Relaxed surfaces of ScTaTiOs4Al (P4/mmm)

Miller indices refer to the conventional cell with roughly a = 4.4 Å, c = 6.2 Å. A slab's termination, or an adsorbate's site, needn't be the most stable one. Unless it was free, the lattice is the bulk crystal's, which may come from another functional.

A (100) slab (3 Al, 12 Os, 3 Sc, 3 Ta and 3 Ti atoms), relaxed in r2SCAN with the first 8 atoms held:
24
Lattice="4.4084 0 0 0 6.2114 0 0 0 25.9209" pbc="T T F"
Sc 0 0 11.858
Os 2.204 1.594 11.858
Ti 0 3.106 11.858
Os 2.204 4.617 11.858
Ta 2.204 0 14.063
Os 0 1.594 14.063
Al 2.204 3.106 14.063
Os 0 4.617 14.063
Sc 0 0 7.196
Os 2.204 1.636 7.569
Os 2.204 4.576 7.569
Ti 0 3.106 7.673
Ta 2.204 0 9.588
Os 0 1.564 9.672
Al 2.204 3.106 9.725
Os 0 4.648 9.672
Sc 0 0 16.277
Os 2.204 1.57 16.276
Ti 0 3.106 16.261
Os 2.204 4.641 16.276
Ta 2.204 0 18.447
Os 0 1.665 18.397
Os 0 4.546 18.397
Al 2.204 3.106 18.494

A (112) slab (5 Al, 20 Os, 5 Sc, 5 Ta and 5 Ti atoms), relaxed in r2SCAN:
40
Lattice="6.2344 0 0 0 8.8005 0 0 0 23.7588" pbc="T T F"
Sc 0 4.338 7.177
Al 0 0.063 7.452
Os 1.579 2.179 7.537
Os 4.655 2.179 7.537
Ta 3.117 4.505 7.597
Os 1.436 6.628 7.606
Os 4.798 6.628 7.606
Ti 3.117 8.677 7.6
Ta 0 2.189 9.614
Sc 3.117 2.175 9.675
Os 1.549 4.404 9.684
Os 4.685 4.404 9.684
Ti 0 6.542 9.693
Al 3.117 6.565 9.715
Os 1.565 8.729 9.679
Os 4.669 8.729 9.679
Os 1.558 2.208 11.897
Os 4.677 2.208 11.897
Al 0 4.368 11.879
Ti 3.117 4.368 11.879
Os 1.558 6.528 11.861
Os 4.677 6.528 11.861
Sc 0 8.768 11.879
Ta 3.117 8.768 11.879
Al 3.117 2.171 14.044
Os 1.565 0.006 14.08
Os 4.669 0.006 14.08
Ti 0 2.193 14.066
Os 1.549 4.331 14.075
Os 4.685 4.331 14.075
Ta 0 6.547 14.145
Sc 3.117 6.561 14.084
Ti 3.117 0.058 16.158
Os 1.436 2.108 16.153
Os 4.798 2.108 16.153
Ta 3.117 4.23 16.162
Os 1.579 6.556 16.222
Os 4.655 6.556 16.222
Al 0 8.672 16.306
Sc 0 4.398 16.582

A (111) slab (8 Al, 32 Os, 8 Sc, 8 Ta and 8 Ti atoms), relaxed in r2SCAN:
64
Lattice="6.2344 0 0 0 13.8994 0 0 0 26.0441" pbc="T T F"
Al 3.117 2.709 7.639
Ti 0 2.431 7.679
Os 1.68 0.697 8.295
Os 4.555 0.697 8.295
Sc 0 5.785 8.549
Os 1.824 7.927 8.483
Os 4.411 7.927 8.483
Sc 3.117 12.222 8.515
Ta 3.117 5.627 8.91
Ta 0 12.577 8.867
Os 1.529 3.532 9.462
Os 4.705 3.532 9.462
Os 1.454 10.281 9.51
Os 4.781 10.281 9.51
Al 0 1.387 10.282
Ti 3.117 1.351 10.273
Ti 0 8.266 10.377
Al 3.117 8.344 10.536
Os 1.554 6.259 10.935
Os 4.681 6.259 10.935
Os 1.566 13.183 10.883
Os 4.669 13.183 10.883
Ta 3.117 11.092 11.496
Sc 3.117 4.129 11.637
Ta 0 4.182 11.591
Sc 0 11.079 11.61
Os 1.55 2.034 12.318
Os 4.684 2.034 12.318
Os 1.534 8.982 12.405
Os 4.7 8.982 12.405
Ti 0 13.882 12.97
Al 3.117 13.888 12.972
Al 0 6.92 13.072
Ti 3.117 6.926 13.074
Os 1.583 11.826 13.639
Os 4.652 11.826 13.639
Os 1.567 4.874 13.726
Os 4.667 4.874 13.726
Sc 0 2.779 14.407
Sc 3.117 9.729 14.434
Ta 3.117 2.727 14.453
Ta 0 9.716 14.548
Os 1.563 0.65 15.109
Os 4.671 0.65 15.109
Os 1.551 7.624 15.161
Os 4.683 7.624 15.161
Al 0 12.464 15.508
Ti 3.117 12.541 15.667
Al 3.117 5.522 15.762
Ti 0 5.558 15.771
Os 1.664 10.527 16.534
Os 4.571 10.527 16.534
Os 1.588 3.376 16.582
Os 4.646 3.376 16.582
Ta 0 1.281 17.134
Ta 3.117 8.231 17.177
Sc 3.117 1.124 17.495
Sc 0 8.586 17.529
Os 1.294 12.881 17.561
Os 4.941 12.881 17.561
Os 1.438 6.212 17.749
Os 4.797 6.212 17.749
Al 0 4.199 18.405
Ti 3.117 4.478 18.366

A (001) slab (3 Al, 12 Os, 3 Sc, 3 Ta and 3 Ti atoms), relaxed in r2SCAN with the first 12 atoms held:
24
Lattice="4.4084 0 0 0 4.4084 0 0 0 32.0225" pbc="T T F"
Os 2.204 0 12.15
Os 0 2.204 12.15
Ti 0 0 13.661
Al 2.204 2.204 13.661
Os 2.204 0 15.173
Os 0 2.204 15.173
Sc 0 0 16.767
Ta 2.204 2.204 16.767
Os 2.204 0 18.361
Os 0 2.204 18.361
Ti 0 0 19.873
Al 2.204 2.204 19.873
Ti 0 0 7.531
Al 2.204 2.204 7.57
Os 2.204 0 8.898
Os 0 2.204 8.898
Sc 0 0 10.589
Ta 2.204 2.204 10.624
Os 2.204 0 21.349
Os 0 2.204 21.349
Sc 0 0 22.989
Ta 2.204 2.204 22.998
Os 2.204 0 24.399
Os 0 2.204 24.399

A (113) slab (12 Al, 48 Os, 12 Sc, 12 Ta and 12 Ti atoms), relaxed in r2SCAN:
96
Lattice="6.2344 0 0 0 22.4529 0 0 0 25.2481" pbc="T T F"
Sc 0 22.372 7.341
Ta 3.117 0.439 7.592
Os 1.34 2.181 7.979
Os 4.894 2.181 7.979
Al 0 4.506 8.173
Ti 3.117 4.247 8.297
Os 1.84 13.066 8.327
Os 4.394 13.066 8.327
Al 3.117 15.473 8.425
Ti 0 15.228 8.511
Os 1.581 6.529 8.698
Os 4.654 6.529 8.698
Sc 0 8.855 8.813
Os 1.523 17.509 8.835
Os 4.712 17.509 8.835
Sc 3.117 19.765 8.852
Ta 3.117 8.751 9.217
Ta 0 19.758 9.278
Os 1.567 21.982 9.517
Os 4.667 21.982 9.517
Os 1.658 10.934 9.652
Os 4.577 10.934 9.652
Ti 0 1.634 10.055
Al 3.117 1.716 10.057
Os 1.567 3.855 10.334
Os 4.668 3.855 10.334
Al 0 12.896 10.267
Ti 3.117 12.963 10.399
Os 1.544 15.011 10.578
Os 4.691 15.011 10.578
Ta 0 6.11 10.702
Sc 3.117 6.091 10.776
Ta 3.117 17.247 10.874
Sc 0 17.22 10.966
Os 1.543 8.275 11.273
Os 4.691 8.275 11.273
Os 1.575 19.437 11.33
Os 4.659 19.437 11.33
Ti 0 10.326 11.743
Ti 3.117 21.535 11.706
Al 0 21.57 11.739
Al 3.117 10.338 11.846
Os 1.563 1.228 12.11
Os 4.671 1.228 12.11
Os 1.545 12.441 12.341
Os 4.689 12.441 12.341
Sc 0 3.428 12.466
Ta 3.117 3.457 12.494
Ta 0 14.643 12.754
Sc 3.117 14.672 12.782
Os 1.572 5.659 12.907
Os 4.663 5.659 12.907
Os 1.554 16.871 13.138
Os 4.68 16.871 13.138
Al 0 7.762 13.402
Ti 3.117 7.774 13.506
Ti 0 19.018 13.542
Al 3.117 18.983 13.509
Os 1.542 21.115 13.918
Os 4.693 21.115 13.918
Os 1.574 9.825 13.975
Os 4.66 9.825 13.975
Sc 3.117 0.88 14.282
Ta 0 0.852 14.374
Sc 0 12.009 14.473
Ta 3.117 11.99 14.546
Os 1.574 3.088 14.67
Os 4.661 3.088 14.67
Ti 0 5.137 14.849
Os 1.551 14.244 14.914
Os 4.684 14.244 14.914
Al 3.117 5.204 14.981
Al 0 16.383 15.191
Ti 3.117 16.466 15.194
Os 1.459 7.166 15.596
Os 4.775 7.166 15.596
Os 1.55 18.57 15.731
Os 4.684 18.57 15.731
Ta 0 9.349 16.031
Ta 3.117 20.794 15.97
Os 1.595 0.591 16.413
Os 4.64 0.591 16.413
Sc 3.117 9.245 16.435
Sc 0 20.787 16.396
Os 1.536 11.571 16.55
Os 4.698 11.571 16.55
Ti 3.117 2.872 16.737
Al 0 2.627 16.823
Os 1.277 5.033 16.921
Os 4.957 5.033 16.921
Ti 0 13.853 16.951
Al 3.117 13.593 17.075
Os 1.777 15.919 17.269
Os 4.457 15.919 17.269
Ta 0 17.661 17.657
Sc 3.117 18.181 17.907

A (211) slab (6 Al, 24 Os, 6 Sc, 6 Ta and 6 Ti atoms), relaxed in r2SCAN with the first 18 atoms held:
48
Lattice="7.6168 0 0 -2.5139 8.4338 0 0 0 26.1497" pbc="T T F"
Os 1.3 2.67 11.208
Os -0.024 6.927 11.183
Ta 6.341 1.924 11.666
Ti 5.084 6.141 11.666
Os 3.765 1.178 12.123
Os 2.576 5.354 12.148
Al 1.257 0.392 12.605
Sc 0 4.609 12.605
Os 5.041 3.863 13.062
Os 3.851 8.039 13.087
Ti 2.533 3.076 13.545
Ta 1.276 7.293 13.545
Os 0.024 2.29 14.027
Os -1.3 6.547 14.002
Sc 5.065 1.544 14.484
Al 3.808 5.761 14.484
Os 2.49 0.798 14.941
Os 1.3 4.974 14.966
Os 1.6 0.387 7.766
Ta 4.031 8.007 8.024
Ti 4.873 3.851 8.139
Os 1.26 7.399 8.441
Os 2.589 2.89 8.529
Sc 0.007 2.371 8.684
Al -1.202 6.457 8.857
Os 5.109 1.524 9.234
Os 3.857 5.77 9.305
Ta 1.31 5.004 9.663
Ti 2.537 0.793 9.93
Os 6.319 4.235 10.195
Os -2.491 8.424 10.243
Sc 2.536 7.669 10.728
Al 3.805 3.461 10.786
Ti 5.094 8.409 15.396
Ta 6.334 4.246 15.464
Os 3.786 3.475 15.937
Os 2.507 7.656 15.932
Al 1.261 2.691 16.123
Sc -0.062 6.9 16.641
Os 4.97 6.109 16.826
Os 6.333 1.915 16.904
Ta 3.804 1.226 17.244
Ti 2.542 5.346 17.177
Os 1.051 0.694 17.631
Os 0.124 4.333 17.636
Al 3.884 8.015 18.036
Os 2.137 2.894 18.382
Sc 5.043 3.904 18.426

A (312) slab (9 Al, 36 Os, 9 Sc, 9 Ta and 9 Ti atoms), relaxed in r2SCAN:
72
Lattice="8.8005 0 0 -0.0325 10.7849 0 0 0 25.1082" pbc="T T F"
Sc 2.081 10.716 7.307
Al 6.6 10.639 7.533
Ti 2.335 5.347 7.646
Ta 6.474 5.265 7.618
Os 6.623 8.052 7.627
Os 6.441 2.487 7.739
Os 2.435 2.687 7.665
Os 2.13 7.986 7.728
Sc 0.03 3.574 8.515
Os 4.45 0.943 8.629
Os -0.002 6.311 8.641
Os 8.73 0.875 8.735
Os 4.388 6.307 8.747
Ta 4.391 9.045 8.688
Al 4.417 3.652 8.846
Ti 8.772 9.039 8.809
Ta 2.179 1.787 9.969
Os 6.593 4.496 10.007
Os 2.229 4.551 9.997
Sc 6.599 7.222 10.021
Os 2.154 9.902 10.002
Os 6.603 9.927 10.049
Ti 6.634 1.818 10.071
Al 2.19 7.222 10.097
Ta 0.008 5.408 11.227
Al 0.024 0.032 11.29
Sc 4.404 0.036 11.263
Os -0.007 2.717 11.258
Os 4.429 2.749 11.302
Ti 4.405 5.423 11.314
Os 0.021 8.138 11.283
Os 4.366 8.102 11.274
Os 2.233 6.324 12.539
Os 2.184 0.897 12.569
Os 6.642 0.943 12.557
Sc 2.208 3.611 12.554
Al 6.608 3.611 12.554
Os 6.575 6.278 12.551
Ti 2.192 9.003 12.554
Ta 6.592 9.003 12.554
Ti 0.012 1.798 13.795
Os -0.013 4.472 13.806
Sc 0.013 7.185 13.845
Al 4.392 7.189 13.819
Os 0.018 9.904 13.834
Os 4.363 9.868 13.825
Ta 4.409 1.813 13.881
Os 4.423 4.504 13.85
Al 2.226 -0.001 15.011
Ti 6.583 5.403 15.037
Os 2.188 2.67 15.111
Os 6.624 2.725 15.101
Ta 2.237 5.434 15.139
Os 2.23 8.104 15.106
Os 6.581 8.079 15.059
Sc 6.586 10.784 15.087
Al -0.001 3.569 16.262
Ti 4.413 8.967 16.299
Os 0.028 0.914 16.361
Os 4.487 6.346 16.374
Ta -0.007 8.961 16.42
Os 4.418 0.91 16.467
Os 8.767 6.278 16.479
Sc 4.387 3.647 16.593
Os 1.981 4.534 17.443
Os 6.776 4.734 17.369
Os 2.254 10.02 17.38
Ti 2.082 1.874 17.462
Ta 6.743 1.956 17.49
Os 6.562 9.954 17.481
Al 6.585 7.367 17.575
Sc 2.303 7.29 17.801

A (102) slab (5 Al, 20 Os, 5 Sc, 5 Ta and 5 Ti atoms), relaxed in r2SCAN with the first 16 atoms held:
40
Lattice="4.4084 0 0 0 10.785 0 0 0 26.3924" pbc="T T F"
Os 2.204 0.892 11.326
Al 2.204 3.564 11.292
Os 2.204 6.237 11.258
Ta 2.204 8.957 11.292
Os 0 4.435 12.528
Ti 0 1.762 12.561
Sc 0 7.155 12.561
Os 0 9.875 12.595
Os 2.204 2.633 13.797
Ta 2.204 5.353 13.831
Al 2.204 10.745 13.831
Os 2.204 8.073 13.865
Os 0 0.831 15.067
Sc 0 3.551 15.1
Os 0 6.271 15.134
Ti 0 8.943 15.1
Sc 0 3.473 7.296
Os 0 0.824 7.64
Ti 0 8.759 7.659
Os 0 6.135 7.76
Os 2.204 4.543 8.709
Os 2.204 9.786 8.677
Ta 2.204 1.827 8.778
Al 2.204 7.166 8.752
Os 0 2.717 10.024
Ti 0 5.319 10.043
Os 0 8.041 10.014
Sc 0 10.775 10.025
Os 2.204 4.484 16.345
Al 2.204 7.13 16.298
Ta 2.204 1.752 16.37
Os 2.204 9.797 16.359
Ti 0 5.316 17.643
Os 0 7.99 17.643
Os 0 2.699 17.7
Sc 0 10.752 17.743
Os 2.204 0.932 18.749
Os 2.204 6.264 18.667
Ta 2.204 8.904 18.721
Al 2.204 3.639 18.802

A (210) slab (6 Al, 24 Os, 6 Sc, 6 Ta and 6 Ti atoms), relaxed in r2SCAN with the first 16 atoms held:
48
Lattice="6.2114 0 0 0 9.8574 0 0 0 25.7432" pbc="T T F"
Sc 0 1.971 11.393
Ti 3.106 1.971 11.393
Os 1.594 6.9 11.393
Os 4.617 6.9 11.393
Os 1.594 0 12.379
Os 4.617 0 12.379
Ta 0 4.929 12.379
Al 3.106 4.929 12.379
Os 1.594 2.957 13.364
Os 4.617 2.957 13.364
Sc 0 7.886 13.364
Ti 3.106 7.886 13.364
Ta 0 0.986 14.35
Al 3.106 0.986 14.35
Os 1.594 5.914 14.35
Os 4.617 5.914 14.35
Sc 0 9.602 7.352
Os 1.761 4.965 7.666
Os 4.45 4.965 7.666
Ti 3.106 9.71 7.716
Ta 0 3.103 8.384
Al 3.106 2.902 8.478
Os 1.638 7.868 8.46
Os 4.573 7.868 8.46
Os 1.55 0.992 9.34
Os 4.661 0.992 9.34
Sc 0 5.951 9.36
Ti 3.106 5.881 9.562
Os 1.569 3.919 10.41
Os 4.642 3.919 10.41
Ta 0 8.862 10.377
Al 3.106 8.896 10.447
Ti 3.106 3.911 15.308
Sc 0 3.961 15.305
Os 1.56 8.915 15.364
Os 4.651 8.915 15.364
Al 3.106 6.946 16.115
Os 1.546 1.95 16.411
Os 4.666 1.95 16.411
Ta 0 6.913 16.368
Ti 3.106 9.762 17.196
Os 1.692 4.966 17.292
Os 4.519 4.966 17.292
Sc 0 9.781 17.602
Al 3.106 2.999 18.127
Ta 0 3.246 18.131
Os 1.732 7.654 18.065
Os 4.479 7.654 18.065

A (201) slab (10 Al, 40 Os, 10 Sc, 10 Ta and 10 Ti atoms), relaxed in r2SCAN:
80
Lattice="8.8167 0 0 0 13.1818 0 0 0 25.2863" pbc="T T F"
Sc 8.773 13.156 7.397
Ta 2.204 6.991 7.665
Os 2.09 1.464 8.169
Os 6.683 1.564 8.218
Os 0.07 8.407 8.212
Os 4.32 8.362 8.21
Al 6.607 9.619 8.545
Al 2.202 9.724 8.499
Ti 0.159 2.852 8.629
Ti 4.311 2.836 8.69
Os 2.22 4.484 8.938
Os 8.813 10.955 9.007
Os 6.642 4.062 9.115
Os 4.399 10.896 9.103
Sc 4.541 5.857 9.277
Sc 8.688 5.87 9.288
Ta 2.22 12.441 9.488
Ta 6.588 12.427 9.51
Os 4.405 0.71 10.03
Os 6.615 7.401 10.014
Os 0.003 0.729 10.085
Os 2.202 7.381 10.087
Al 2.193 2.178 10.629
Ti 0.001 8.771 10.648
Ti 4.413 8.773 10.64
Al 6.625 2.116 10.696
Os 0.015 3.623 11.078
Os 4.397 3.611 11.063
Os 6.616 10.227 11.142
Os 2.207 10.212 11.155
Ta 2.205 5.142 11.504
Ta 6.612 5.142 11.521
Sc 0.003 11.689 11.621
Sc 4.407 11.688 11.64
Os 2.203 0.011 12.118
Os 6.617 -0.001 12.135
Os 0.011 6.61 12.056
Os 4.4 6.597 12.055
Ti 4.408 1.45 12.634
Al 6.614 8.018 12.576
Ti 0 1.455 12.652
Al 2.206 8.069 12.71
Os 2.209 2.906 13.151
Os 6.612 2.894 13.168
Os 4.42 9.477 13.23
Os 8.808 9.49 13.231
Sc 8.815 4.399 13.646
Sc 4.412 4.398 13.665
Ta 2.204 10.945 13.765
Ta 6.614 10.945 13.782
Os 2.207 5.86 14.144
Os 6.615 5.875 14.132
Os 4.424 12.464 14.208
Os 8.805 12.476 14.224
Al 2.216 0.789 14.59
Ti 0.005 7.314 14.646
Ti 4.409 7.316 14.638
Al 6.601 0.728 14.658
Os 4.412 2.176 15.201
Os 6.61 8.706 15.199
Os 8.814 2.195 15.257
Os 2.207 8.686 15.273
Ta 6.628 3.646 15.798
Ta 2.18 3.66 15.777
Sc 0.133 10.23 16.009
Sc 4.279 10.217 15.998
Os 8.807 5.191 16.184
Os 2.234 12.025 16.172
Os 4.405 5.131 16.279
Os 6.629 11.603 16.348
Ti 8.72 0.069 16.596
Ti 4.567 0.053 16.657
Al 2.199 6.468 16.742
Al 6.61 6.363 16.787
Os 2.274 1.342 17.068
Os 6.498 1.441 17.117
Os 4.478 7.68 17.075
Os 8.728 7.725 17.077
Ta 6.612 9.096 17.621
Sc 4.364 2.931 17.89
